Relaxed crystal structures

La7NdBi7IO32 (P1), no spin, relaxed in r2SCAN:
{"group": "P1", "cell": {"a": 7.521, "b": 12.951, "c": 10.749, "alpha": 63.97, "beta": 130.89, "gamma": 106.53}, "sites": [["I", "1a", -0.0072, 0.5819, 0.709], ["Bi", "1a", 0.0149, 0.6002, 0.2042], ["Bi", "1a", 0.493, 0.1109, 0.9455], ["Bi", "1a", 0.445, 0.1183, 0.4122], ["Bi", "1a", 0.0333, 0.3694, 0.0995], ["Bi", "1a", 0.9964, 0.3886, 0.5519], ["Bi", "1a", 0.5034, 0.897, 0.2992], ["Bi", "1a", 0.5071, 0.9117, 0.7871], ["La", "1a", -0.0054, 0.1311, 0.9274], ["Nd", "1a", -0.0142, 0.1279, 0.4338], ["La", "1a", 0.5091, 0.6343, 0.6955], ["La", "1a", 0.4957, 0.641, 0.1728], ["La", "1a", -0.0014, 0.8601, 0.3143], ["La", "1a", 0.0058, 0.8681, 0.8106], ["La", "1a", 0.506, 0.36, 0.0817], ["La", "1a", 0.5026, 0.37, 0.5739], ["O", "1a", 0.2109, 0.2399, 0.1251], ["O", "1a", 0.8181, 0.2894, 0.6445], ["O", "1a", 0.1606, 0.2823, 0.5634], ["O", "1a", 0.806, 0.2737, 0.1568], ["O", "1a", 0.8599, 0.6929, 0.6909], ["O", "1a", 0.1415, 0.6886, 0.6187], ["O", "1a", 0.8482, 0.7053, 0.1937], ["O", "1a", 0.1497, 0.7208, 0.0851], ["O", "1a", 0.6509, 0.7947, 0.2897], ["O", "1a", 0.3458, 0.8003, 0.8897], ["O", "1a", 0.6396, 0.7956, 0.7822], ["O", "1a", 0.3478, 0.7755, 0.4042], ["O", "1a", 0.3156, 0.2252, 0.9104], ["O", "1a", 0.68, 0.2171, 0.8629], ["O", "1a", 0.3049, 0.2291, 0.4182], ["O", "1a", 0.6842, 0.2048, 0.3756], ["O", "1a", 0.1761, 0.4625, 0.7512], ["O", "1a", 0.8149, 0.472, 0.7842], ["O", "1a", 0.2491, 0.4912, 0.2677], ["O", "1a", 0.7273, 0.4616, 0.2929], ["O", "1a", 0.7524, 0.5532, 0.5011], ["O", "1a", 0.2503, 0.5473, 0.9465], ["O", "1a", 0.7493, 0.5305, 0.0104], ["O", "1a", 0.2182, 0.5206, 0.4898], ["O", "1a", 0.777, 0.9623, 0.9998], ["O", "1a", 0.2651, 0.9786, 0.0219], ["O", "1a", 0.7812, 0.9522, 0.5017], ["O", "1a", 0.2392, 0.9809, 0.5113], ["O", "1a", 0.2925, 0.037, 0.7534], ["O", "1a", 0.7392, 0.0311, 0.208], ["O", "1a", 0.2901, 0.0118, 0.264], ["O", "1a", 0.7018, 0.0369, 0.6872]]}

La7PmBi7IO32 (P1), no spin, relaxed in r2SCAN:
{"group": "P1", "cell": {"a": 7.498, "b": 11.631, "c": 10.724, "alpha": 88.51, "beta": 130.59, "gamma": 90.86}, "sites": [["I", "1a", -0.0042, 0.5818, 0.0018], ["Bi", "1a", 0.0039, 0.5973, 0.5009], ["Bi", "1a", 0.4912, 0.1047, -0.0018], ["Bi", "1a", 0.4479, 0.1205, 0.4752], ["Bi", "1a", 0.0306, 0.3701, 0.2833], ["Bi", "1a", 0.9968, 0.3902, 0.7464], ["Bi", "1a", 0.5161, 0.9026, 0.2549], ["Bi", "1a", 0.4942, 0.9104, 0.7397], ["La", "1a", -0.0062, 0.1313, -0.0076], ["Pm", "1a", -0.0145, 0.1304, 0.5009], ["La", "1a", 0.509, 0.6363, 0.0087], ["La", "1a", 0.4943, 0.6406, 0.4983], ["La", "1a", 0.0057, 0.8649, 0.2464], ["La", "1a", -0.0015, 0.8612, 0.7453], ["La", "1a", 0.5041, 0.3585, 0.2587], ["La", "1a", 0.501, 0.3699, 0.76], ["O", "1a", 0.2089, 0.2439, 0.2431], ["O", "1a", 0.8178, 0.291, 0.7895], ["O", "1a", 0.1614, 0.2816, 0.7066], ["O", "1a", 0.8071, 0.2712, 0.2951], ["O", "1a", 0.8616, 0.6946, 0.0369], ["O", "1a", 0.1451, 0.6885, 0.9649], ["O", "1a", 0.8488, 0.7054, 0.5505], ["O", "1a", 0.1487, 0.7192, 0.4495], ["O", "1a", 0.6486, 0.7897, 0.1889], ["O", "1a", 0.3502, 0.7896, 0.7967], ["O", "1a", 0.647, 0.8002, 0.689], ["O", "1a", 0.3471, 0.7902, 0.2943], ["O", "1a", 0.317, 0.2197, 0.0238], ["O", "1a", 0.6756, 0.215, 0.9699], ["O", "1a", 0.3023, 0.2309, 0.5328], ["O", "1a", 0.6856, 0.2088, 0.481], ["O", "1a", 0.1777, 0.4619, 0.9835], ["O", "1a", 0.8115, 0.4739, 0.0186], ["O", "1a", 0.2452, 0.4895, 0.5138], ["O", "1a", 0.74, 0.4651, 0.5222], ["O", "1a", 0.7578, 0.5535, 0.7789], ["O", "1a", 0.2487, 0.5457, 0.2214], ["O", "1a", 0.7441, 0.5301, 0.2696], ["O", "1a", 0.221, 0.5219, 0.7517], ["O", "1a", 0.7528, 0.9661, 0.9784], ["O", "1a", 0.2634, 0.9718, 0.0117], ["O", "1a", 0.7888, 0.9574, 0.4874], ["O", "1a", 0.235, 0.9849, 0.5003], ["O", "1a", 0.2785, 0.0322, 0.7674], ["O", "1a", 0.7321, 0.0299, 0.2278], ["O", "1a", 0.2947, 0.0195, 0.2702], ["O", "1a", 0.6973, 0.0391, 0.7085]]}

La7PmBi7IO32 (P1), relaxed in r2SCAN:
{"group": "P1", "cell": {"a": 7.498, "b": 11.631, "c": 10.724, "alpha": 88.51, "beta": 130.59, "gamma": 90.86}, "sites": [["I", "1a", -0.0042, 0.5818, 0.0018], ["Bi", "1a", 0.0039, 0.5973, 0.5009], ["Bi", "1a", 0.4912, 0.1047, -0.0018], ["Bi", "1a", 0.4479, 0.1205, 0.4752], ["Bi", "1a", 0.0306, 0.3701, 0.2833], ["Bi", "1a", 0.9968, 0.3902, 0.7464], ["Bi", "1a", 0.5161, 0.9026, 0.255], ["Bi", "1a", 0.4942, 0.9104, 0.7397], ["La", "1a", -0.0062, 0.1313, -0.0076], ["Pm", "1a", -0.0145, 0.1304, 0.5009], ["La", "1a", 0.509, 0.6363, 0.0087], ["La", "1a", 0.4943, 0.6406, 0.4983], ["La", "1a", 0.0057, 0.8649, 0.2464], ["La", "1a", -0.0015, 0.8612, 0.7453], ["La", "1a", 0.5041, 0.3585, 0.2587], ["La", "1a", 0.501, 0.3699, 0.76], ["O", "1a", 0.2089, 0.2439, 0.2431], ["O", "1a", 0.8178, 0.291, 0.7895], ["O", "1a", 0.1614, 0.2816, 0.7066], ["O", "1a", 0.8071, 0.2712, 0.2951], ["O", "1a", 0.8616, 0.6946, 0.0369], ["O", "1a", 0.1451, 0.6885, 0.9649], ["O", "1a", 0.8487, 0.7054, 0.5504], ["O", "1a", 0.1487, 0.7192, 0.4495], ["O", "1a", 0.6486, 0.7897, 0.1889], ["O", "1a", 0.3502, 0.7896, 0.7967], ["O", "1a", 0.647, 0.8002, 0.689], ["O", "1a", 0.3471, 0.7902, 0.2943], ["O", "1a", 0.317, 0.2197, 0.0239], ["O", "1a", 0.6756, 0.215, 0.97], ["O", "1a", 0.3023, 0.2309, 0.5328], ["O", "1a", 0.6856, 0.2088, 0.481], ["O", "1a", 0.1777, 0.4619, 0.9835], ["O", "1a", 0.8114, 0.474, 0.0186], ["O", "1a", 0.2452, 0.4895, 0.5138], ["O", "1a", 0.74, 0.4651, 0.5222], ["O", "1a", 0.7578, 0.5535, 0.7789], ["O", "1a", 0.2487, 0.5457, 0.2214], ["O", "1a", 0.7441, 0.5301, 0.2696], ["O", "1a", 0.221, 0.5219, 0.7516], ["O", "1a", 0.7528, 0.9661, 0.9785], ["O", "1a", 0.2634, 0.9718, 0.0117], ["O", "1a", 0.7888, 0.9575, 0.4874], ["O", "1a", 0.235, 0.9849, 0.5004], ["O", "1a", 0.2785, 0.0322, 0.7674], ["O", "1a", 0.7321, 0.0299, 0.2278], ["O", "1a", 0.2947, 0.0195, 0.2702], ["O", "1a", 0.6973, 0.0391, 0.7085]]}

La7PmBi7IO32 (P1), relaxed in PBEsol:
{"group": "P1", "cell": {"a": 7.456, "b": 11.533, "c": 10.688, "alpha": 88.61, "beta": 130.47, "gamma": 90.8}, "sites": [["I", "1a", -0.0027, 0.5827, 0.0015], ["Bi", "1a", -0.0002, 0.5961, 0.4999], ["Bi", "1a", 0.4957, 0.1034, -0.0016], ["Bi", "1a", 0.4503, 0.1201, 0.4755], ["Bi", "1a", 0.0276, 0.3717, 0.2806], ["Bi", "1a", 0.9997, 0.3898, 0.7467], ["Bi", "1a", 0.516, 0.9021, 0.2553], ["Bi", "1a", 0.493, 0.9107, 0.74], ["La", "1a", -0.0037, 0.1323, -0.0071], ["Pm", "1a", -0.0146, 0.1308, 0.5001], ["La", "1a", 0.5101, 0.6357, 0.0076], ["La", "1a", 0.4935, 0.6411, 0.4988], ["La", "1a", 0.0051, 0.8646, 0.2469], ["La", "1a", -0.0018, 0.8615, 0.745], ["La", "1a", 0.5042, 0.3583, 0.2567], ["La", "1a", 0.5009, 0.3699, 0.7584], ["O", "1a", 0.2119, 0.2455, 0.2415], ["O", "1a", 0.8175, 0.2901, 0.7892], ["O", "1a", 0.165, 0.2801, 0.7054], ["O", "1a", 0.8039, 0.2688, 0.2924], ["O", "1a", 0.8601, 0.6978, 0.0356], ["O", "1a", 0.1487, 0.6912, 0.9651], ["O", "1a", 0.8456, 0.7087, 0.5493], ["O", "1a", 0.1499, 0.72, 0.4508], ["O", "1a", 0.6517, 0.787, 0.1909], ["O", "1a", 0.3498, 0.7879, 0.7982], ["O", "1a", 0.6492, 0.7984, 0.6909], ["O", "1a", 0.3446, 0.7888, 0.2951], ["O", "1a", 0.3161, 0.2212, 0.0212], ["O", "1a", 0.6792, 0.2176, 0.9701], ["O", "1a", 0.3004, 0.2322, 0.531], ["O", "1a", 0.6896, 0.2131, 0.484], ["O", "1a", 0.1841, 0.4624, 0.9858], ["O", "1a", 0.8069, 0.4753, 0.0163], ["O", "1a", 0.2464, 0.4888, 0.5117], ["O", "1a", 0.7503, 0.4687, 0.5195], ["O", "1a", 0.7603, 0.5512, 0.7761], ["O", "1a", 0.2497, 0.5443, 0.2235], ["O", "1a", 0.7446, 0.5278, 0.2653], ["O", "1a", 0.2279, 0.5219, 0.7535], ["O", "1a", 0.7473, 0.97, 0.9816], ["O", "1a", 0.2622, 0.9718, 0.0097], ["O", "1a", 0.7833, 0.9609, 0.4896], ["O", "1a", 0.2337, 0.985, 0.4978], ["O", "1a", 0.2741, 0.0313, 0.7639], ["O", "1a", 0.734, 0.0285, 0.2315], ["O", "1a", 0.2894, 0.0197, 0.266], ["O", "1a", 0.7, 0.0387, 0.7124]]}

La7PmBi7IO32 (P2), relaxed in r2SCAN:
{"group": "P2", "cell": {"a": 7.412, "b": 11.543, "c": 10.694, "beta": 129.2}, "sites": [["I", "1a", 0, 0.5918, 0], ["Bi", "1b", 0, 0.5963, 0.5], ["Bi", "1c", 0.5, 0.0935, 0], ["Bi", "1d", 0.5, 0.0994, 0.5], ["Bi", "2e", -0.0012, 0.4017, 0.2518], ["Bi", "2e", 0.5091, 0.9053, 0.2539], ["La", "1a", 0, 0.1375, 0], ["Pm", "1b", 0, 0.1385, 0.5], ["La", "1c", 0.5, 0.6321, 0], ["La", "1d", 0.5, 0.6369, 0.5], ["La", "2e", 0.0051, 0.863, 0.2534], ["La", "2e", 0.5, 0.3621, 0.2479], ["O", "2e", 0.1589, 0.2878, 0.2051], ["O", "2e", 0.1562, 0.2843, 0.7015], ["O", "2e", 0.8527, 0.7025, 0.035], ["O", "2e", 0.8425, 0.714, 0.5453], ["O", "2e", 0.6579, 0.7869, 0.2019], ["O", "2e", 0.6554, 0.7911, 0.7041], ["O", "2e", 0.3408, 0.2087, 0.0444], ["O", "2e", 0.3331, 0.2126, 0.5404], ["O", "2e", 0.2542, 0.4632, 0.9812], ["O", "2e", 0.2265, 0.4702, 0.4853], ["O", "2e", 0.761, 0.5305, 0.7565], ["O", "2e", 0.7658, 0.5311, 0.2659], ["O", "2e", 0.7287, 0.9672, 0.9849], ["O", "2e", 0.7435, 0.9735, 0.4886], ["O", "2e", 0.2635, 0.0301, 0.7613], ["O", "2e", 0.2747, 0.0297, 0.2669]]}

CaLa7Bi7TeO32 (P1), relaxed in r2SCAN:
{"group": "P1", "cell": {"a": 7.394, "b": 11.525, "c": 10.579, "alpha": 90.02, "beta": 128.85, "gamma": 90.04}, "sites": [["Te", "1a", 0.0017, 0.5848, 0.0015], ["Bi", "1a", -0.0042, 0.5931, 0.4973], ["Bi", "1a", 0.5015, 0.0993, 0.0011], ["Bi", "1a", 0.5001, 0.0999, 0.5001], ["Bi", "1a", 0.0019, 0.3982, 0.2531], ["Bi", "1a", -0.0019, 0.4023, 0.747], ["Bi", "1a", 0.5049, 0.9053, 0.2522], ["Bi", "1a", 0.4952, 0.9065, 0.7484], ["La", "1a", 0.0075, 0.1411, 0.0039], ["La", "1a", -0.006, 0.139, 0.4975], ["La", "1a", 0.5003, 0.6363, 0.0016], ["La", "1a", 0.4983, 0.639, 0.4982], ["La", "1a", 0.0018, 0.8599, 0.2479], ["La", "1a", -0.0021, 0.8601, 0.7525], ["Ca", "1a", 0.5031, 0.358, 0.2525], ["La", "1a", 0.499, 0.3616, 0.7484], ["O", "1a", 0.1732, 0.29, 0.213], ["O", "1a", 0.8329, 0.2885, 0.788], ["O", "1a", 0.165, 0.2863, 0.7102], ["O", "1a", 0.8324, 0.2859, 0.2906], ["O", "1a", 0.85, 0.6974, 0.0351], ["O", "1a", 0.1483, 0.6973, 0.9634], ["O", "1a", 0.8432, 0.7117, 0.5453], ["O", "1a", 0.1563, 0.712, 0.456], ["O", "1a", 0.6568, 0.7855, 0.2026], ["O", "1a", 0.3454, 0.7874, 0.8008], ["O", "1a", 0.6528, 0.7912, 0.7009], ["O", "1a", 0.3447, 0.7901, 0.2974], ["O", "1a", 0.3391, 0.2149, 0.0416], ["O", "1a", 0.6661, 0.215, 0.9595], ["O", "1a", 0.3348, 0.2147, 0.542], ["O", "1a", 0.6629, 0.2147, 0.4591], ["O", "1a", 0.2039, 0.4691, 0.9863], ["O", "1a", 0.7955, 0.4697, 0.0147], ["O", "1a", 0.2338, 0.4723, 0.4852], ["O", "1a", 0.7663, 0.4711, 0.5135], ["O", "1a", 0.771, 0.5401, 0.7759], ["O", "1a", 0.2266, 0.5414, 0.2248], ["O", "1a", 0.7712, 0.5263, 0.2596], ["O", "1a", 0.2302, 0.5273, 0.7386], ["O", "1a", 0.7333, 0.9698, 0.9863], ["O", "1a", 0.267, 0.9682, 0.0152], ["O", "1a", 0.7375, 0.9698, 0.4887], ["O", "1a", 0.2631, 0.9713, 0.5114], ["O", "1a", 0.271, 0.03, 0.766], ["O", "1a", 0.7302, 0.0276, 0.2345], ["O", "1a", 0.2724, 0.0301, 0.2659], ["O", "1a", 0.7276, 0.0319, 0.7354]]}
